Relaxed surfaces of Pd4Au3Pb (I4/mmm)

Miller indices refer to the conventional cell with roughly a = 4.3 Å, c = 15.1 Å. A slab's termination, or an adsorbate's site, needn't be the most stable one. Unless it was free, the lattice is the bulk crystal's, which may come from another functional.

A (114) slab with H added as an adsorbate (12 Au, 1 H, 4 Pb and 16 Pd atoms), relaxed in r2SCAN with the first 16 atoms held:
33
Lattice="6.0352 0 0 3.0176 9.5661 0 0 0 21.4728" pbc="T T F"
Pb 3.018 3.907 5.712
Au 6.035 3.926 5.871
Pd 1.476 1.475 6.037
Pd 4.559 1.475 6.037
Au 3.018 8.626 5.995
Au 6.035 8.668 6.034
Pd 4.524 6.269 6.108
Pd 7.546 6.269 6.108
Pd 1.525 4.34 8.237
Pd 4.51 4.34 8.237
Au 3.018 1.983 8.285
Pb 6.035 1.979 8.325
Pd 4.52 9.117 8.342
Pd 7.55 9.117 8.342
Au 6.035 6.718 8.386
Au 3.018 6.759 8.404
Pd 4.521 2.45 10.636
Pd 1.511 2.451 10.635
Au 3.017 4.81 10.574
Au 6.035 4.856 10.582
Pb 3.016 0.031 10.65
Au 6.034 0.024 10.724
Pd 4.506 7.233 10.733
Pd 7.563 7.233 10.735
Au 6.034 2.922 12.939
Pd 4.547 5.321 12.867
Pd 7.52 5.323 12.866
Pd 1.544 0.567 13.005
Pd 4.487 0.568 13.004
Au 3.015 2.988 12.993
Au 6.034 7.657 13.154
Pb 3.017 7.661 13.284
H 6.034 9.517 13.846

A (114) slab with H added as an adsorbate (12 Au, 1 H, 4 Pb and 16 Pd atoms), relaxed in r2SCAN with the first 16 atoms held:
33
Lattice="6.0352 0 0 3.0176 9.5661 0 0 0 21.4728" pbc="T T F"
Pb 3.018 3.907 5.712
Au 6.035 3.926 5.871
Pd 1.476 1.475 6.037
Pd 4.559 1.475 6.037
Au 3.018 8.626 5.995
Au 6.035 8.668 6.034
Pd 4.524 6.269 6.108
Pd 7.546 6.269 6.108
Pd 1.525 4.34 8.237
Pd 4.51 4.34 8.237
Au 3.018 1.983 8.285
Pb 6.035 1.979 8.325
Pd 4.52 9.117 8.342
Pd 7.55 9.117 8.342
Au 6.035 6.718 8.386
Au 3.018 6.759 8.404
Pd 1.505 2.388 10.648
Pd 4.53 2.388 10.648
Au 3.018 4.748 10.581
Au 6.035 4.795 10.564
Pb 6.035 9.524 10.645
Pd 4.496 7.161 10.746
Pd 7.574 7.161 10.746
Au 3.018 9.524 10.679
Pd 1.534 0.412 12.928
Pd 4.501 0.412 12.928
Pd 4.544 5.175 12.887
Pd 7.526 5.175 12.887
Au 3.018 2.819 12.984
Au 6.035 2.75 13.027
Au 6.035 7.554 13.095
Pb 3.018 7.562 13.301
H 6.035 4.586 13.691

A (114) slab with O added as an adsorbate (12 Au, 1 O, 4 Pb and 16 Pd atoms), relaxed in r2SCAN with the first 16 atoms held:
33
Lattice="6.0352 0 0 3.0176 9.5661 0 0 0 21.4728" pbc="T T F"
Pb 3.018 3.907 5.712
Au 6.035 3.926 5.871
Pd 1.476 1.475 6.037
Pd 4.559 1.475 6.037
Au 3.018 8.626 5.995
Au 6.035 8.668 6.034
Pd 4.524 6.269 6.108
Pd 7.546 6.269 6.108
Pd 1.525 4.34 8.237
Pd 4.51 4.34 8.237
Au 3.018 1.983 8.285
Pb 6.035 1.979 8.325
Pd 4.52 9.117 8.342
Pd 7.55 9.117 8.342
Au 6.035 6.718 8.386
Au 3.018 6.759 8.404
Pb 3.017 0.005 10.624
Pd 1.514 2.459 10.605
Pd 4.522 2.457 10.607
Au 3.019 4.832 10.563
Au 6.037 4.867 10.62
Pd 4.505 7.245 10.742
Pd 7.565 7.246 10.742
Au 3.018 9.565 10.722
Pd 1.586 0.627 12.899
Pd 4.453 0.631 12.897
Au 6.038 2.946 12.895
Au 3.017 3.013 12.941
Pd 4.563 5.364 12.867
Pd 7.51 5.364 12.868
Au 6.039 7.715 13.084
O 3.017 6.045 14.025
Pb 3.016 8.198 14.023

A (114) slab with O added as an adsorbate (12 Au, 1 O, 4 Pb and 16 Pd atoms), relaxed in r2SCAN with the first 16 atoms held:
33
Lattice="6.0352 0 0 3.0176 9.5661 0 0 0 21.4728" pbc="T T F"
Pb 3.018 3.907 5.712
Au 6.035 3.926 5.871
Pd 1.476 1.475 6.037
Pd 4.559 1.475 6.037
Au 3.018 8.626 5.995
Au 6.035 8.668 6.034
Pd 4.524 6.269 6.108
Pd 7.546 6.269 6.108
Pd 1.525 4.34 8.237
Pd 4.51 4.34 8.237
Au 3.018 1.983 8.285
Pb 6.035 1.979 8.325
Pd 4.52 9.117 8.342
Pd 7.55 9.117 8.342
Au 6.035 6.718 8.386
Au 3.018 6.759 8.404
Au 6.037 4.83 10.546
Pd 1.524 2.424 10.613
Pd 4.512 2.422 10.614
Au 3.018 4.806 10.563
Pb 6.035 9.534 10.642
Au 3.018 9.542 10.711
Pd 4.499 7.207 10.751
Pd 7.572 7.208 10.752
Pd 4.579 5.19 12.827
Pd 7.497 5.193 12.832
Au 6.039 2.818 12.92
Au 3.019 2.881 12.935
Pd 1.594 0.47 12.952
Pd 4.442 0.468 12.953
Au 6.038 7.558 13.077
Pb 3.025 7.059 14.049
O 3.019 9.196 13.97

A (114) slab with O added as an adsorbate (12 Au, 1 O, 4 Pb and 16 Pd atoms), relaxed in r2SCAN with the first 16 atoms held:
33
Lattice="6.0352 0 0 3.0176 9.5661 0 0 0 21.4728" pbc="T T F"
Pb 3.018 3.907 5.712
Au 6.035 3.926 5.871
Pd 1.476 1.475 6.037
Pd 4.559 1.475 6.037
Au 3.018 8.626 5.995
Au 6.035 8.668 6.034
Pd 4.524 6.269 6.108
Pd 7.546 6.269 6.108
Pd 1.525 4.34 8.237
Pd 4.51 4.34 8.237
Au 3.018 1.983 8.285
Pb 6.035 1.979 8.325
Pd 4.52 9.117 8.342
Pd 7.55 9.117 8.342
Au 6.035 6.718 8.386
Au 3.018 6.759 8.404
Pd 4.525 2.401 10.604
Au 3.016 4.783 10.55
Au 6.012 4.831 10.575
Pd 1.523 2.427 10.665
Pd 4.495 7.205 10.735
Pd 7.566 7.199 10.745
Au 3.047 9.541 10.713
Pb 6.031 9.551 10.666
Pd 7.524 5.194 12.827
Pd 4.57 0.494 12.919
Au 5.979 2.928 12.935
Pd 4.487 5.317 12.851
Pd 1.575 0.693 12.961
Au 3.091 2.953 12.967
Au 6.104 7.539 13.072
Pb 2.923 7.524 13.46
O 4.653 8.612 14.219

A (114) slab (12 Au, 4 Pb and 16 Pd atoms), relaxed in r2SCAN with the first 16 atoms held:
32
Lattice="6.0352 0 0 3.0176 9.5661 0 0 0 21.4728" pbc="T T F"
Pb 3.018 3.907 5.712
Au 6.035 3.926 5.871
Pd 1.476 1.475 6.037
Pd 4.559 1.475 6.037
Au 3.018 8.626 5.995
Au 6.035 8.668 6.034
Pd 4.524 6.269 6.108
Pd 7.546 6.269 6.108
Pd 1.525 4.34 8.237
Pd 4.51 4.34 8.237
Au 3.018 1.983 8.285
Pb 6.035 1.979 8.325
Pd 4.52 9.117 8.342
Pd 7.55 9.117 8.342
Au 6.035 6.718 8.386
Au 3.018 6.759 8.404
Pb 3.017 0.018 10.647
Pd 4.52 2.449 10.631
Pd 1.515 2.45 10.631
Au 3.018 4.806 10.567
Au 6.035 4.848 10.586
Au 6.035 0.016 10.685
Pd 4.507 7.225 10.733
Pd 7.562 7.224 10.735
Pd 1.54 0.521 12.929
Pd 4.496 0.522 12.929
Au 6.035 2.896 12.939
Pd 4.521 5.294 12.859
Pd 7.548 5.293 12.859
Au 3.018 2.937 12.977
Au 6.036 7.637 13.097
Pb 3.017 7.656 13.271

A (001) slab (6 Au, 2 Pb and 8 Pd atoms), relaxed in RPBE:
16
Lattice="6.1398 0 0 0 6.1398 0 0 0 22.0098" pbc="T T F"
Pb 3.07 0 7.423
Au 0 0 7.553
Pd 1.558 1.636 9.157
Pd 4.582 1.636 9.157
Pd 1.558 4.504 9.157
Pd 4.582 4.504 9.157
Au 0 0 10.9
Au 3.07 0 10.971
Au 3.07 3.07 11.039
Au 0 3.07 11.11
Pd 1.558 1.434 12.853
Pd 4.582 1.434 12.853
Pd 1.558 4.705 12.853
Pd 4.582 4.705 12.853
Au 0 3.07 14.457
Pb 3.07 3.07 14.587

A (001) slab with H added as an adsorbate (6 Au, 1 H, 2 Pb and 8 Pd atoms), relaxed in RPBE with the first 10 atoms held:
17
Lattice="6.1398 0 0 0 6.1398 0 0 0 22.0098" pbc="T T F"
Pb 3.07 0 6.173
Au 0 0 6.303
Pd 1.558 1.636 7.907
Pd 4.582 1.636 7.907
Pd 1.558 4.504 7.907
Pd 4.582 4.504 7.907
Au 0 0 9.65
Au 3.07 0 9.721
Au 3.07 3.07 9.789
Au 0 3.07 9.86
Pd 1.565 1.447 11.606
Pd 4.589 1.438 11.636
Pd 1.565 4.692 11.606
Pd 4.589 4.702 11.636
H 4.52 0 12.57
Au 0.024 3.07 13.234
Pb 3.075 3.07 13.393

A (001) slab with H added as an adsorbate (6 Au, 1 H, 2 Pb and 8 Pd atoms), relaxed in RPBE with the first 10 atoms held:
17
Lattice="6.1398 0 0 0 6.1398 0 0 0 22.0098" pbc="T T F"
Pb 3.07 0 6.173
Au 0 0 6.303
Pd 1.558 1.636 7.907
Pd 4.582 1.636 7.907
Pd 1.558 4.504 7.907
Pd 4.582 4.504 7.907
Au 0 0 9.65
Au 3.07 0 9.721
Au 3.07 3.07 9.789
Au 0 3.07 9.86
Pd 1.599 1.424 11.653
Pd 4.54 1.424 11.653
Pd 1.599 4.716 11.653
Pd 4.54 4.716 11.653
H 3.07 0 11.907
Au 0 3.07 13.205
Pb 3.07 3.07 13.455

A (001) slab with H added as an adsorbate (6 Au, 1 H, 2 Pb and 8 Pd atoms), relaxed in RPBE with the first 10 atoms held:
17
Lattice="6.1398 0 0 0 6.1398 0 0 0 22.0098" pbc="T T F"
Pb 3.07 0 6.173
Au 0 0 6.303
Pd 1.558 1.636 7.907
Pd 4.582 1.636 7.907
Pd 1.558 4.504 7.907
Pd 4.582 4.504 7.907
Au 0 0 9.65
Au 3.07 0 9.721
Au 3.07 3.07 9.789
Au 0 3.07 9.86
Pd 1.519 1.451 11.588
Pd 4.621 1.452 11.588
Pd 1.564 4.69 11.604
Pd 4.577 4.689 11.604
Pb 3.07 3.041 13.349
Au 0.001 3.067 13.328
H 0.007 3.843 14.736

A (001) slab with CO added as an adsorbate (6 Au, 1 C, 1 O, 2 Pb and 8 Pd atoms), relaxed in RPBE with the first 10 atoms held:
18
Lattice="6.1398 0 0 0 6.1398 0 0 0 22.0098" pbc="T T F"
Pb 3.07 0 6.173
Au 0 0 6.303
Pd 1.558 1.636 7.907
Pd 4.582 1.636 7.907
Pd 1.558 4.504 7.907
Pd 4.582 4.504 7.907
Au 0 0 9.65
Au 3.07 0 9.721
Au 3.07 3.07 9.789
Au 0 3.07 9.86
Pd 4.558 1.463 11.593
Pd 4.558 4.678 11.593
Pd 1.556 1.422 11.704
Pd 1.557 4.717 11.704
C 1.58 0 13.121
Au 6.113 3.07 13.238
Pb 3.148 3.07 13.523
O 1.65 6.139 14.302

A (001) slab with CO added as an adsorbate (6 Au, 1 C, 1 O, 2 Pb and 8 Pd atoms), relaxed in RPBE with the first 10 atoms held:
18
Lattice="6.1398 0 0 0 6.1398 0 0 0 22.0098" pbc="T T F"
Pb 3.07 0 6.173
Au 0 0 6.303
Pd 1.558 1.636 7.907
Pd 4.582 1.636 7.907
Pd 1.558 4.504 7.907
Pd 4.582 4.504 7.907
Au 0 0 9.65
Au 3.07 0 9.721
Au 3.07 3.07 9.789
Au 0 3.07 9.86
Pd 1.661 1.415 11.692
Pd 4.479 1.415 11.692
Pd 1.661 4.725 11.692
Pd 4.479 4.725 11.693
C 3.075 0.002 12.704
Au 0 3.07 13.173
Pb 3.069 3.071 13.738
O 3.072 0.002 13.927
